Relaxed structures from a DFT study of WO(C2H4)F3 adsorbed on W(110)

They can include metastable forms and reference structures, such as a clean host or a free molecule. Learned potentials proposed many of the starting structures, and made any amorphous part.

A slab (C2F3H4OW65), relaxed in rev-vdW-DF2 with the first 32 atoms held:
75
Lattice="10.9878 0 0 -3.6626 10.3594 0 0 0 25" pbc="T T F"
W 0 0 6
W 2.747 0 6
W 5.494 0 6
W 8.241 0 6
W -0.916 2.59 6
W 1.831 2.59 6
W 4.578 2.59 6
W 7.325 2.59 6
W -1.831 5.18 6
W 0.916 5.18 6
W 3.663 5.18 6
W 6.41 5.18 6
W -2.747 7.769 6
W 0 7.769 6
W 2.747 7.769 6
W 5.494 7.769 6
W 0.916 1.295 8.243
W 3.663 1.295 8.243
W 6.41 1.295 8.243
W 9.156 1.295 8.243
W 0 3.885 8.243
W 2.747 3.885 8.243
W 5.494 3.885 8.243
W 8.241 3.885 8.243
W -0.916 6.475 8.243
W 1.831 6.475 8.243
W 4.578 6.475 8.243
W 7.325 6.475 8.243
W -1.831 9.064 8.243
W 0.916 9.064 8.243
W 3.663 9.064 8.243
W 6.41 9.064 8.243
W 5.487 0.016 10.481
W 1.81 2.596 10.503
W 4.55 2.616 10.495
W 7.315 2.586 10.481
W 10.052 2.564 10.461
W -1.806 5.162 10.503
W 0.923 5.173 10.511
W 3.649 5.198 10.495
W 6.41 5.181 10.476
W -2.718 7.748 10.498
W 0.021 7.755 10.501
W 2.765 7.798 10.458
W 5.514 7.767 10.481
W -3.657 10.345 10.489
W 4.578 10.345 10.476
W -0.911 10.356 10.481
W 0.956 1.226 12.638
W 6.387 1.312 12.63
W 8.155 3.904 12.643
W 4.64 6.501 12.623
W 0.915 9.12 12.634
W 3.688 9.1 12.607
W 3.653 1.299 12.655
W 9.181 1.264 12.652
W 5.495 3.896 12.652
W 7.342 6.474 12.652
W 1.9 6.576 12.689
W -1.813 9.046 12.651
W 6.439 9.066 12.658
W -0.065 3.78 12.759
W 2.751 3.879 12.844
W -0.877 6.448 12.807
C 9.38 2.926 14.3
H 9.154 1.844 14.631
H 8.442 3.489 14.657
O 2.554 4.062 14.832
W 1.038 5.101 14.769
F 2.001 6.92 14.832
F -0.727 6.38 14.886
C -0.425 3.422 15.12
H 0.138 2.596 15.578
H -0.829 4.056 15.93
F 0.938 5.342 16.687

A slab (C2F3H4OW65), relaxed in rev-vdW-DF2 with the first 32 atoms held:
75
Lattice="10.9878 0 0 -3.6626 10.3594 0 0 0 25" pbc="T T F"
W 0 0 6
W 2.747 0 6
W 5.494 0 6
W 8.241 0 6
W -0.916 2.59 6
W 1.831 2.59 6
W 4.578 2.59 6
W 7.325 2.59 6
W -1.831 5.18 6
W 0.916 5.18 6
W 3.663 5.18 6
W 6.41 5.18 6
W -2.747 7.769 6
W 0 7.769 6
W 2.747 7.769 6
W 5.494 7.769 6
W 0.916 1.295 8.243
W 3.663 1.295 8.243
W 6.41 1.295 8.243
W 9.156 1.295 8.243
W 0 3.885 8.243
W 2.747 3.885 8.243
W 5.494 3.885 8.243
W 8.241 3.885 8.243
W -0.916 6.475 8.243
W 1.831 6.475 8.243
W 4.578 6.475 8.243
W 7.325 6.475 8.243
W -1.831 9.064 8.243
W 0.916 9.064 8.243
W 3.663 9.064 8.243
W 6.41 9.064 8.243
W 0.035 0.035 10.444
W 8.234 0 10.48
W 1.825 2.591 10.483
W 4.576 2.579 10.494
W 7.325 2.589 10.48
W 10.063 2.6 10.48
W 0.907 5.18 10.488
W 3.654 5.161 10.472
W 6.396 5.191 10.508
W 9.14 5.192 10.495
W -2.751 7.778 10.513
W -0.002 7.778 10.497
W 2.768 7.756 10.515
W 5.49 7.769 10.495
W 1.853 10.343 10.499
W -0.897 10.353 10.487
W 0.932 1.323 12.609
W 3.669 1.258 12.642
W 6.419 1.28 12.649
W 9.16 1.327 12.643
W 5.531 3.821 12.65
W -0.881 6.436 12.649
W 6.387 9.201 12.58
W -0.001 3.898 12.667
W 2.725 3.898 12.662
W 8.244 3.883 12.651
W 1.777 6.488 12.651
W -1.838 9.047 12.736
W 0.904 9.05 12.662
W 4.53 6.397 12.772
W 7.321 6.422 12.801
W 3.685 9.042 12.798
O 7.62 8.41 14.041
C 4.229 4.698 14.351
H 5.063 4.034 14.749
H 3.27 4.147 14.666
W 5.715 7.829 14.692
F 7.058 6.271 14.988
F 4.007 8.918 14.956
C 4.261 6.037 15.077
H 3.272 6.373 15.416
H 4.924 5.944 15.956
F 5.953 8.229 16.558

A slab (C2F3H4OW65), relaxed in rev-vdW-DF2 with the first 32 atoms held:
75
Lattice="10.9878 0 0 -3.6626 10.3594 0 0 0 25" pbc="T T F"
W 0 0 6
W 2.747 0 6
W 5.494 0 6
W 8.241 0 6
W -0.916 2.59 6
W 1.831 2.59 6
W 4.578 2.59 6
W 7.325 2.59 6
W -1.831 5.18 6
W 0.916 5.18 6
W 3.663 5.18 6
W 6.41 5.18 6
W -2.747 7.769 6
W 0 7.769 6
W 2.747 7.769 6
W 5.494 7.769 6
W 0.916 1.295 8.243
W 3.663 1.295 8.243
W 6.41 1.295 8.243
W 9.156 1.295 8.243
W 0 3.885 8.243
W 2.747 3.885 8.243
W 5.494 3.885 8.243
W 8.241 3.885 8.243
W -0.916 6.475 8.243
W 1.831 6.475 8.243
W 4.578 6.475 8.243
W 7.325 6.475 8.243
W -1.831 9.064 8.243
W 0.916 9.064 8.243
W 3.663 9.064 8.243
W 6.41 9.064 8.243
W 0.034 7.803 10.444
W 2.738 0.01 10.481
W 5.487 0.001 10.483
W 1.815 2.602 10.495
W 4.57 2.589 10.488
W 7.317 2.571 10.471
W 10.059 2.601 10.507
W 0.912 5.189 10.512
W 3.661 5.187 10.497
W 6.431 5.167 10.515
W 9.153 5.178 10.494
W 2.766 7.763 10.487
W 5.515 7.753 10.499
W 8.234 7.769 10.48
W 4.577 10.349 10.493
W -3.663 10.358 10.48
W 9.194 1.232 12.649
W 2.782 3.845 12.649
W -0.939 6.607 12.581
W 3.669 9.027 12.642
W 6.419 9.05 12.649
W -1.828 9.095 12.644
W 0.931 9.091 12.609
W 0.919 1.293 12.652
W 3.662 1.308 12.667
W 6.389 1.308 12.662
W 5.44 3.898 12.651
W 1.824 6.457 12.735
W 4.566 6.459 12.661
W -0.005 3.833 12.802
W 8.193 3.808 12.768
W 7.346 6.452 12.798
O 0.302 5.812 14.038
C 7.891 2.108 14.35
H 8.723 1.442 14.748
H 6.931 1.56 14.666
W -1.611 5.242 14.692
F -0.273 3.681 14.993
F 7.663 6.321 14.957
C 7.926 3.448 15.073
H 6.938 3.785 15.412
H 8.59 3.354 15.952
F -1.351 5.674 16.547
